Relaxed point defects in ScZr2N3 (Immm)

Each is one defect in a periodic cell, named by the atoms that it adds and removes. Nearby atoms may have rearranged, and its site needn't be the most stable one. Unless it was free, the lattice is the bulk crystal's, which may come from another functional.

Cu in place of one Sc atom (CuN27Sc8Zr18), relaxed in r2SCAN:
54
Lattice="-9.654 0 0 4.827 -6.8254 -4.8407 -4.827 -6.8254 4.8407" pbc="T T T"
N -0.004 -6.826 -3.26
N -3.176 -6.833 -3.177
N 3.155 -6.83 -3.17
Zr 0.001 -4.552 -3.229
Zr -8.065 -11.374 -1.584
Zr -4.826 -11.378 -1.608
Zr -1.587 -11.407 -1.572
N -8.042 -9.11 -1.602
N -4.829 -9.096 -1.592
N -1.618 -9.111 -1.605
Zr -4.839 -6.827 -1.636
Zr -1.581 -6.827 -1.577
Zr 1.569 -6.828 -1.575
N -4.828 -4.555 -1.592
N -8.04 -4.542 -1.602
N -1.619 -4.544 -1.604
Zr -8.081 -2.265 -1.566
Zr -4.83 -2.274 -1.608
Zr -1.578 -2.245 -1.565
Cu -9.24 -13.434 0.005
N -6.424 -11.377 0.001
N -3.229 -11.384 0.002
N -0.008 -11.316 0.001
Sc -6.441 -9.095 0.002
Sc -3.214 -9.098 0.002
Sc -0.004 -9.079 0.002
N -6.412 -6.827 0.002
N -3.249 -6.826 0.002
N -0.018 -6.833 0.001
Sc -6.444 -4.556 0.002
Sc -3.216 -4.554 0.002
Sc -0.006 -4.582 0.002
N -0.01 -2.354 0.001
N -6.428 -2.27 0.002
N -3.231 -2.269 0.002
Sc -6.432 -0.002 0
Sc -3.184 -0.002 0.001
Zr -8.064 -11.373 1.586
Zr -1.587 -11.408 1.575
N -8.042 -9.111 1.605
N -4.829 -9.097 1.595
N -1.618 -9.112 1.608
Zr -8.087 -6.828 1.578
Zr -4.839 -6.827 1.641
Zr -1.581 -6.827 1.581
N -4.828 -4.555 1.595
N -8.04 -4.542 1.605
N -1.619 -4.543 1.607
Zr -8.081 -2.265 1.569
Zr -4.83 -2.274 1.611
Zr -1.578 -2.245 1.568
N -6.499 -6.83 3.173
N -3.176 -6.832 3.181
N -9.658 -6.826 3.264

Cu in place of one Zr atom (CuN27Sc9Zr17), relaxed in r2SCAN:
54
Lattice="-9.654 0 0 4.827 -6.8254 -4.8407 -4.827 -6.8254 4.8407" pbc="T T T"
Sc -4.822 -6.829 -4.802
N -3.142 -6.833 -3.306
N 3.152 -6.833 -3.306
Zr -6.406 -9.06 -3.227
Zr -3.239 -9.06 -3.228
N 0.005 -6.829 -3.229
Zr -6.417 -4.595 -3.237
Zr -3.228 -4.595 -3.237
Zr -8.03 -11.381 -1.597
Zr -1.616 -11.381 -1.597
N -4.823 -9.2 -1.633
N -8.029 -9.097 -1.6
N -1.615 -9.097 -1.6
Zr -7.995 -6.827 -1.614
Zr -1.65 -6.827 -1.614
N -8.03 -4.557 -1.599
N -1.614 -4.557 -1.599
N -4.823 -4.479 -1.625
Zr -8.031 -2.275 -1.602
Zr -4.822 -2.259 -1.598
Zr -1.614 -2.274 -1.602
Cu -4.822 -6.527 -1.209
N -9.649 -11.385 0.002
N -6.439 -11.368 0.005
N -3.206 -11.368 0.005
Sc -9.649 -9.098 0.007
Sc -6.405 -9.079 -0.034
Sc -3.24 -9.079 -0.034
N -6.483 -6.832 0.038
N -3.161 -6.832 0.039
N 0.005 -6.827 -0.023
Sc -9.649 -4.558 0.005
Sc -6.428 -4.56 -0.01
Sc -3.217 -4.56 -0.01
N -9.649 -2.27 0.001
N -6.439 -2.288 0.006
N -3.205 -2.288 0.006
Zr -4.823 -11.385 1.582
N -8.035 -9.117 1.59
N -4.822 -9.097 1.583
N -1.609 -9.117 1.59
Zr -11.239 -6.828 1.618
Zr -8.06 -6.828 1.619
Zr -4.823 -6.83 1.585
N -4.822 -4.551 1.592
N -8.037 -4.54 1.589
N -1.607 -4.54 1.589
Zr -4.823 -2.268 1.585
N -9.65 -6.841 3.236
N -6.419 -6.828 3.223
N -3.225 -6.828 3.223
Zr -9.649 -4.582 3.24
Sc -11.242 -6.831 4.812
Sc -8.057 -6.831 4.812

Cu in place of one N atom (CuN26Sc9Zr18), relaxed in r2SCAN:
54
Lattice="-9.654 0 0 4.827 -6.8254 -4.8407 -4.827 -6.8254 4.8407" pbc="T T T"
Sc 1.609 -6.825 -4.815
Cu -3.218 -6.825 -3.279
N 0.038 -6.825 -3.252
N 3.18 -6.825 -3.252
Zr -8.045 -11.376 -1.572
Zr -4.839 -11.352 -1.585
Zr -1.597 -11.352 -1.585
N -8.045 -9.094 -1.602
N -4.846 -9.116 -1.57
N -1.59 -9.116 -1.57
Zr 1.609 -6.825 -1.615
N -8.045 -4.557 -1.602
N -4.846 -4.535 -1.57
N -1.59 -4.535 -1.57
Zr -8.045 -2.275 -1.572
Zr -4.839 -2.299 -1.585
Zr -1.597 -2.299 -1.585
Zr -4.915 -6.825 -1.522
Zr -1.521 -6.825 -1.522
N -3.218 -11.374 0
N -6.417 -11.349 -0.012
N -0.019 -11.349 -0.012
Sc -6.427 -9.107 -0.009
Sc -3.218 -9.096 -0.012
Sc -0.009 -9.107 -0.009
N -9.634 -6.825 0.035
N -6.456 -6.825 0.035
N -3.218 -6.825 0.027
Sc -3.218 -4.555 -0.012
Sc -6.427 -4.544 -0.009
Sc -0.009 -4.544 -0.009
N -6.417 -2.302 -0.012
N -3.218 -2.277 0
N -0.019 -2.302 -0.012
Zr -11.243 -11.381 1.597
Zr -4.847 -11.381 1.597
Zr -8.045 -11.23 1.582
N -8.045 -9.052 1.607
N -4.827 -9.095 1.597
N -1.609 -9.095 1.597
Zr -8.045 -6.825 1.609
Zr -4.806 -6.825 1.601
Zr -1.63 -6.825 1.601
N -8.045 -4.599 1.607
N -4.827 -4.555 1.597
N -1.609 -4.555 1.597
Zr -8.045 -2.42 1.582
Zr -11.243 -2.269 1.597
Zr -4.847 -2.269 1.597
N -9.628 -6.825 3.222
N -6.462 -6.825 3.222
N -3.218 -6.825 3.209
Sc -11.149 -6.825 4.73
Sc -4.941 -6.825 4.73
